Relaxed surfaces of ScTiZrAgTe6 (P1)

Miller indices refer to the conventional cell with roughly a = 7.0 Å, b = 7.0 Å, c = 7.4 Å, alpha = 90.0°, beta = 90.0°, gamma = 120.0°. A slab's termination, or an adsorbate's site, needn't be the most stable one. Unless it was free, the lattice is the bulk crystal's, which may come from another functional.

A (001) slab (1 Ag, 1 Sc, 6 Te, 1 Ti and 1 Zr atoms), relaxed in r2SCAN with the first 6 atoms held:
10
Lattice="7.0096 0 0 -3.4802 6.1034 0 0 0 19.8887" pbc="T T F"
Te 5.744 1.793 9.004
Te 2.377 3.792 8.99
Te -1.092 6.055 8.976
Zr 0.045 3.86 10.601
Sc 3.506 5.928 10.679
Ti 3.444 1.721 10.788
Ag -2.216 3.97 7.711
Te 4.655 3.78 12.256
Te 1.208 1.868 12.362
Te 1.127 5.933 12.362

A (001) slab (1 Ag, 1 Sc, 6 Te, 1 Ti and 1 Zr atoms), relaxed in r2SCAN with the first 4 atoms held:
10
Lattice="7.0096 0 0 -3.4802 6.1034 0 0 0 19.8887" pbc="T T F"
Ag -2.216 3.97 6.461
Te 2.377 3.792 7.74
Te -1.092 6.055 7.726
Te 5.744 1.793 7.754
Zr -0.015 3.897 9.405
Sc 3.542 5.9 9.433
Ti 3.51 1.869 9.571
Te 1.224 1.879 11.092
Te 4.667 3.821 11.116
Te 1.143 5.966 11.092

A (001) slab with H added as an adsorbate (1 Ag, 1 H, 1 Sc, 6 Te, 1 Ti and 1 Zr atoms), relaxed in r2SCAN with the first 4 atoms held:
11
Lattice="7.0096 0 0 -3.4802 6.1034 0 0 0 19.8887" pbc="T T F"
Ag -2.216 3.97 6.461
Te 2.377 3.792 7.74
Te -1.092 6.055 7.726
Te 5.744 1.793 7.754
Zr 0.029 3.896 9.398
Sc 3.521 5.895 9.423
Ti 3.496 1.915 9.52
H 2.926 1.236 11.111
Te 4.663 3.811 11.12
Te 1.177 5.902 11.135
Te 1.065 1.866 11.206

A (001) slab with H added as an adsorbate (1 Ag, 1 H, 1 Sc, 6 Te, 1 Ti and 1 Zr atoms), relaxed in r2SCAN with the first 4 atoms held:
11
Lattice="7.0096 0 0 -3.4802 6.1034 0 0 0 19.8887" pbc="T T F"
Ag -2.216 3.97 6.461
Te 2.377 3.792 7.74
Te -1.092 6.055 7.726
Te 5.744 1.793 7.754
Zr -0.084 3.956 9.374
Sc 3.495 5.864 9.401
Ti 3.62 1.896 9.528
Te 1.148 5.946 11.12
Te 1.349 2.056 11.222
Te 4.678 3.836 11.171
H 0.736 0.416 11.288

A (001) slab with H added as an adsorbate (1 Ag, 1 H, 1 Sc, 6 Te, 1 Ti and 1 Zr atoms), relaxed in r2SCAN with the first 4 atoms held:
11
Lattice="7.0096 0 0 -3.4802 6.1034 0 0 0 19.8887" pbc="T T F"
Ag -2.216 3.97 6.461
Te 2.377 3.792 7.74
Te -1.092 6.055 7.726
Te 5.744 1.793 7.754
Zr -0.075 3.761 9.362
Sc -3.332 5.899 9.428
Ti 3.381 2.093 9.559
Te 1.134 6.018 10.892
Te 1.194 1.888 11.177
Te 4.687 3.854 11.19
H 1.016 5.917 12.549

A (001) slab with CO added as an adsorbate (1 Ag, 1 C, 1 O, 1 Sc, 6 Te, 1 Ti and 1 Zr atoms), relaxed in r2SCAN with the first 6 atoms held:
12
Lattice="7.0096 0 0 -3.4802 6.1034 0 0 0 19.8887" pbc="T T F"
Te 1.208 1.868 6.276
Te 1.127 5.933 6.277
Te 4.655 3.78 6.382
Ti 3.444 1.721 7.851
Zr 0.045 3.86 8.038
Sc 3.506 5.928 7.96
Te 5.746 1.782 9.674
Te 2.373 3.783 9.69
Te -1.094 6.043 9.695
Ag -2.221 3.94 11.154
C 4.675 4.066 13.212
O 4.437 4.137 14.315

A (001) slab with CO added as an adsorbate (1 Ag, 1 C, 1 O, 1 Sc, 6 Te, 1 Ti and 1 Zr atoms), relaxed in r2SCAN with the first 4 atoms held:
12
Lattice="7.0096 0 0 -3.4802 6.1034 0 0 0 19.8887" pbc="T T F"
Ag -2.216 3.97 6.461
Te 2.377 3.792 7.74
Te -1.092 6.055 7.726
Te 5.744 1.793 7.754
Zr -0.014 3.902 9.408
Sc 3.538 5.9 9.435
Ti 3.51 1.872 9.574
Te 1.221 1.877 11.095
Te 4.667 3.823 11.121
Te 1.14 5.965 11.1
C 2.786 3.041 14.483
O 2.22 4 14.656

A (001) slab with CO added as an adsorbate (1 Ag, 1 C, 1 O, 1 Sc, 6 Te, 1 Ti and 1 Zr atoms), relaxed in r2SCAN with the first 6 atoms held:
12
Lattice="7.0096 0 0 -3.4802 6.1034 0 0 0 19.8887" pbc="T T F"
Te 1.208 1.868 6.276
Te 1.127 5.933 6.277
Te 4.655 3.78 6.382
Ti 3.444 1.721 7.851
Zr 0.045 3.86 8.038
Sc 3.506 5.928 7.96
Te 5.711 1.777 9.693
Te 2.472 3.794 9.69
Te -1.157 6.044 9.707
Ag 0.021 3.856 11.064
C -0.006 3.861 13.129
O 0.011 3.832 14.259

A (001) slab (1 Ag, 1 Sc, 6 Te, 1 Ti and 1 Zr atoms), relaxed in r2SCAN with the first 6 atoms held:
10
Lattice="7.0096 0 0 -3.4802 6.1034 0 0 0 19.8887" pbc="T T F"
Te 1.208 1.868 6.276
Te 1.127 5.933 6.277
Te 4.655 3.78 6.382
Ti 3.444 1.721 7.851
Zr 0.045 3.86 8.038
Sc 3.506 5.928 7.96
Te 2.432 0.044 9.716
Te 5.801 1.704 9.695
Te 2.258 3.811 9.744
Ag -2.226 3.969 10.62
